Relaxed structures: Cmcm ZrSi2(010) on Pm-3n Nb3Ge(100)

2 cells of ZrSi2(010) on 1 of Nb3Ge(100), with [10-1] along [010]; the film is strained by −0.9% and −1.4% in the plane and +1.1% along its normal. The learned potential PET-MAD placed the film on the substrate, for up to three pairs of terminations. DFT then relaxed up to 6 Å on each side of the interface, with the rest of the substrate held and the rest of the film rigid, and the same atoms of each slab alone.

The interface (5 Ge, 15 Nb, 16 Si and 8 Zr atoms), relaxed in r2SCAN+rVV10:
44
Lattice="5.1336 0 0 0 5.1336 0 0 0 40.32" pbc="T T F"
Nb 5.125 2.557 7.228
Ge 5.128 5.129 8.441
Nb 2.564 1.328 8.498
Nb 2.565 3.801 8.488
Nb 0.004 2.564 9.624
Nb 1.292 5.132 10.973
Nb 3.844 5.132 10.976
Ge 2.57 2.565 11.062
Nb 0.003 2.566 12.262
Ge 0 0 13.562
Nb 2.567 1.283 13.562
Nb 2.567 3.85 13.562
Nb 0.002 2.565 14.919
Ge 2.569 2.562 16.1
Nb 1.293 5.127 16.085
Nb 3.841 5.125 16.087
Nb 0.004 2.572 17.727
Ge 0.005 0.01 18.41
Nb 2.574 1.265 18.649
Nb 2.572 3.848 18.655
Si 1.195 2.546 20.501
Si 3.948 2.546 20.51
Si 1.291 0.029 20.675
Si 3.859 0.034 20.673
Zr 0.01 1.297 22.761
Zr 2.573 3.827 22.757
Si 2.579 1.268 23.593
Si 0.007 3.854 23.602
Si 3.858 2.564 25.133
Si 1.291 5.131 25.133
Zr 1.292 2.565 25.956
Zr 3.858 5.131 25.956
Si 0.009 1.281 28.106
Si 2.576 1.28 28.108
Si 0.009 3.846 28.108
Si 2.576 3.848 28.106
Zr 3.857 2.564 30.229
Zr 1.29 5.131 30.229
Si 1.29 2.565 31.157
Si 3.857 5.132 31.157
Si 0.009 1.282 32.845
Si 2.576 3.849 32.845
Zr 2.574 1.282 33.202
Zr 0.007 3.849 33.202

The strained slab of Cmcm ZrSi2(010) alone (16 Si and 8 Zr atoms), relaxed in r2SCAN+rVV10:
24
Lattice="5.1336 0 0 0 5.1336 0 0 0 25.6" pbc="T T F"
Si 1.282 0.012 6.488
Si 3.848 0.013 6.508
Si 1.281 2.579 6.508
Si 3.849 2.579 6.488
Zr 5.131 1.296 8.724
Zr 2.564 3.863 8.724
Si 2.564 1.296 9.439
Si 5.131 3.863 9.439
Si 1.281 0.013 11.023
Si 3.848 2.579 11.023
Zr 3.848 0.013 11.846
Zr 1.281 2.58 11.846
Si 2.565 1.295 13.998
Si 5.132 1.297 13.996
Si 2.565 3.864 13.996
Si 5.132 3.862 13.998
Zr 1.28 0.013 16.119
Zr 3.846 2.579 16.119
Si 3.847 0.014 17.047
Si 1.28 2.58 17.047
Si 5.132 1.298 18.735
Si 2.565 3.865 18.735
Zr 2.564 1.298 19.092
Zr 5.13 3.864 19.092

The interface (5 Ge, 15 Nb, 16 Si and 8 Zr atoms), relaxed in r2SCAN+rVV10:
44
Lattice="5.1336 0 0 0 5.1336 0 0 0 40.32" pbc="T T F"
Nb 5.125 2.557 6.9
Ge 5.128 5.129 8.113
Nb 2.564 1.328 8.169
Nb 2.565 3.801 8.159
Nb 0.004 2.564 9.296
Nb 1.292 5.132 10.645
Nb 3.844 5.132 10.647
Ge 2.57 2.565 10.734
Nb 0.003 2.566 11.934
Ge 0 0 13.233
Nb 2.567 1.283 13.233
Nb 2.567 3.85 13.233
Nb 0.002 2.567 14.564
Nb 3.848 0 15.781
Ge 2.576 2.566 15.761
Nb 1.261 5.133 15.789
Nb 0.043 2.567 17.292
Ge 5.113 0.001 18.192
Nb 2.596 1.288 18.3
Nb 2.597 3.845 18.299
Si 4.157 2.566 19.95
Si 1.399 0 20.249
Zr 1.489 2.567 21.037
Zr 4.008 5.133 21.033
Si 0.174 1.283 23.183
Si 2.748 1.288 23.185
Si 0.174 3.849 23.179
Si 2.747 3.845 23.19
Zr 4.031 2.566 25.361
Zr 1.465 5.133 25.361
Si 1.465 2.566 26.181
Si 4.032 5.133 26.181
Si 0.183 1.281 27.722
Si 2.75 3.848 27.722
Zr 2.75 1.282 28.546
Zr 0.184 3.849 28.546
Si 1.467 0 30.695
Si 1.468 2.565 30.699
Si 4.034 2.567 30.695
Si 4.035 5.132 30.699
Zr 0.18 1.28 32.818
Zr 2.746 3.847 32.818
Si 2.745 1.28 33.459
Si 0.178 3.847 33.459

The strained slab of Cmcm ZrSi2(010) alone (16 Si and 8 Zr atoms), relaxed in r2SCAN+rVV10:
24
Lattice="5.1336 0 0 0 5.1336 0 0 0 26.88" pbc="T T F"
Si 1.448 0.001 6.884
Si 4.015 2.568 6.884
Zr 4.015 0.001 7.543
Zr 1.448 2.567 7.543
Si 0.164 1.284 9.69
Si 2.731 1.284 9.689
Si 0.164 3.85 9.689
Si 2.731 3.85 9.69
Zr 1.448 0.001 11.847
Zr 4.015 2.567 11.847
Si 4.016 0.001 12.668
Si 1.449 2.567 12.668
Si 0.167 1.282 14.209
Si 2.734 3.849 14.209
Zr 2.734 1.283 15.032
Zr 0.167 3.85 15.032
Si 1.451 0.001 17.182
Si 1.452 2.566 17.186
Si 4.018 2.568 17.182
Si 4.018 5.133 17.186
Zr 0.163 1.282 19.305
Zr 2.73 3.849 19.305
Si 2.729 1.281 19.945
Si 0.162 3.848 19.945

The interface (5 Ge, 15 Nb, 16 Si and 8 Zr atoms), relaxed in r2SCAN+rVV10:
44
Lattice="5.1336 0 0 0 5.1336 0 0 0 40.32" pbc="T T F"
Nb 3.904 0.002 7.437
Ge 2.569 2.573 7.422
Nb 1.235 5.131 7.434
Nb 0.003 2.568 8.415
Nb 2.567 1.281 9.852
Nb 2.567 3.854 9.854
Ge 0 5.132 9.919
Nb 5.133 2.565 11.104
Nb 1.283 0 12.409
Nb 3.85 0 12.409
Ge 2.567 2.567 12.409
Nb 0 2.567 13.69
Nb 2.568 1.288 14.954
Nb 2.565 3.846 14.954
Ge 0 0 15.063
Nb 0 2.567 16.198
Ge 2.566 2.567 17.382
Nb 3.861 0.003 17.738
Nb 1.272 5.132 17.739
Nb 5.133 2.568 18.633
Si 1.295 1.195 20.349
Si 3.835 3.94 20.348
Si 3.838 1.193 20.353
Si 1.292 3.942 20.354
Zr 2.565 2.568 22.474
Zr 5.132 0.001 22.573
Si 2.565 0.001 23.345
Si 5.132 2.568 23.312
Si 3.849 1.284 24.878
Si 1.282 3.851 24.878
Zr 1.282 1.285 25.701
Zr 3.849 3.852 25.701
Si 0 0.002 27.852
Si 2.567 0 27.853
Si 0 2.567 27.853
Si 2.566 2.568 27.852
Zr 3.848 1.284 29.974
Zr 1.281 3.851 29.974
Si 1.281 1.285 30.902
Si 3.848 3.852 30.902
Si 0 0.003 32.59
Si 2.567 2.57 32.59
Zr 2.565 0.002 32.948
Zr 5.132 2.569 32.948
